Relaxed surfaces of CrFe2V3O12 (P-1)

Miller indices refer to the conventional cell with roughly a = 6.7 Å, b = 8.0 Å, c = 9.2 Å, alpha = 96.7°, beta = 106.6°, gamma = 101.6°. A slab's termination, or an adsorbate's site, needn't be the most stable one. Unless it was free, the lattice is the bulk crystal's, which may come from another functional.

A (01-1) slab (8 Cr, 16 Fe, 96 O and 24 V atoms), relaxed in r2SCAN+U with the first 42 atoms held:
144
Lattice="6.6964 0 0 1.7823 21.4736 0 0 0 26.1201" pbc="T T F"
O 7.094 4.992 6.06
O 4.638 15.729 6.055
O 3.379 9.399 6.228
O 7.613 20.134 6.228
O 4.179 1.012 6.283
O 2.319 3.031 6.307
O 3.377 5.667 6.271
O 1.723 11.747 6.282
O 6.56 13.768 6.307
O 7.618 16.404 6.272
O 0.372 1.115 6.622
Fe 5.338 5.368 6.605
O 4.612 11.857 6.623
Fe 2.884 16.105 6.604
O 5.372 7.281 6.739
V 6.191 15.326 6.749
O 2.918 18.017 6.74
Cr 2.315 1.118 6.802
V 1.951 4.589 6.751
Fe 3.329 7.672 6.843
Cr 6.555 11.856 6.803
Fe 7.57 18.407 6.844
V 5.605 0.266 6.905
V 3.15 11.004 6.905
O 1.402 7.598 6.99
O 5.644 18.328 6.995
O 6.524 9.906 7.072
O 4.073 20.641 7.071
V 6.656 8.296 7.506
V 4.202 19.031 7.507
O 5.211 4.265 8.07
O 2.76 14.999 8.068
O 1.826 4.632 8.428
O 6.064 15.37 8.426
O 5.319 0.11 8.555
O 2.472 1.563 8.613
O 2.862 10.848 8.554
O 6.715 12.301 8.614
O 3.635 7.642 8.722
O 7.878 18.382 8.723
O 6.56 8.107 9.206
O 4.102 18.846 9.207
V 5.29 4.006 9.766
V 2.835 14.742 9.764
O 5.54 2.395 10.121
O 3.083 13.132 10.121
V 2.087 1.311 10.22
V 6.327 12.049 10.22
O 0.737 0.334 10.347
V 3.278 7.726 10.344
O 4.977 11.071 10.345
V 7.518 18.463 10.344
Cr 5.483 0.452 10.411
O 3.849 4.562 10.416
Fe 1.927 4.676 10.385
O 6.593 5.056 10.402
Cr 3.027 11.189 10.41
O 1.392 15.299 10.41
Fe 6.166 15.414 10.383
O 4.136 15.793 10.402
O 1.883 6.677 10.608
O 6.123 17.414 10.606
Fe 6.594 6.983 10.71
O 2.876 9.272 10.744
Fe 4.137 17.721 10.71
O 7.115 20.009 10.746
O 3.532 0.572 10.966
O 1.763 2.849 11
O 1.076 11.309 10.966
O 6.003 13.587 11
O 4.717 7.175 11.219
O 2.26 17.911 11.22
O 5.648 0.61 12.404
O 3.191 11.347 12.403
O 1.905 4.935 12.624
O 6.144 15.673 12.623
O 6.832 7.213 12.657
O 4.375 17.95 12.657
Fe 3.771 0.801 12.913
O 5.032 9.25 12.878
Fe 1.315 11.539 12.912
O 2.575 19.987 12.878
O 1.784 1.108 13.016
O 6.025 11.845 13.015
O 3.771 2.729 13.22
Fe 1.742 3.108 13.239
O 6.516 3.224 13.211
Cr 4.881 7.333 13.212
O 1.315 13.466 13.22
Fe 5.982 13.845 13.238
O 4.059 13.959 13.21
Cr 2.424 18.069 13.212
V 0.39 0.059 13.279
O 2.931 7.451 13.278
V 4.63 10.796 13.278
O 7.17 18.187 13.278
V 1.58 6.474 13.403
V 5.82 17.21 13.403
O 4.824 5.39 13.502
O 2.368 16.126 13.501
V 5.073 3.779 13.858
V 2.617 14.516 13.858
O 1.349 10.414 14.415
O 5.586 21.152 14.417
O 0.032 0.14 14.901
O 4.272 10.879 14.9
O 1.192 6.222 15.009
O 5.432 16.958 15.009
O 5.047 7.674 15.068
O 2.589 18.41 15.068
O 1.843 3.152 15.197
O 6.083 13.889 15.196
O 5.148 3.522 15.554
O 2.694 14.259 15.554
V 1.251 10.227 16.116
V 5.489 20.963 16.117
O 2.265 0.187 16.633
O 1.382 8.618 16.55
O 6.506 10.928 16.63
O 5.623 19.353 16.55
V 4.758 7.518 16.717
V 2.301 18.254 16.717
Fe 0.337 0.113 16.78
Cr 1.352 6.666 16.82
Fe 4.579 10.851 16.779
Cr 5.592 17.403 16.819
O 4.992 0.504 16.883
V 1.716 3.195 16.874
O 2.536 11.241 16.883
V 5.956 13.932 16.873
Fe 5.026 2.417 17.018
O 3.294 6.667 16.999
Fe 2.568 13.154 17.019
O 7.534 17.402 16.999
O 1.348 4.754 17.316
O 6.185 6.775 17.341
O 5.588 15.49 17.316
O 3.728 17.51 17.34
O 0.288 2.118 17.351
O 4.531 9.124 17.393
O 4.529 12.854 17.351
O 2.073 19.859 17.395
O 3.27 2.793 17.565
O 7.51 13.53 17.566
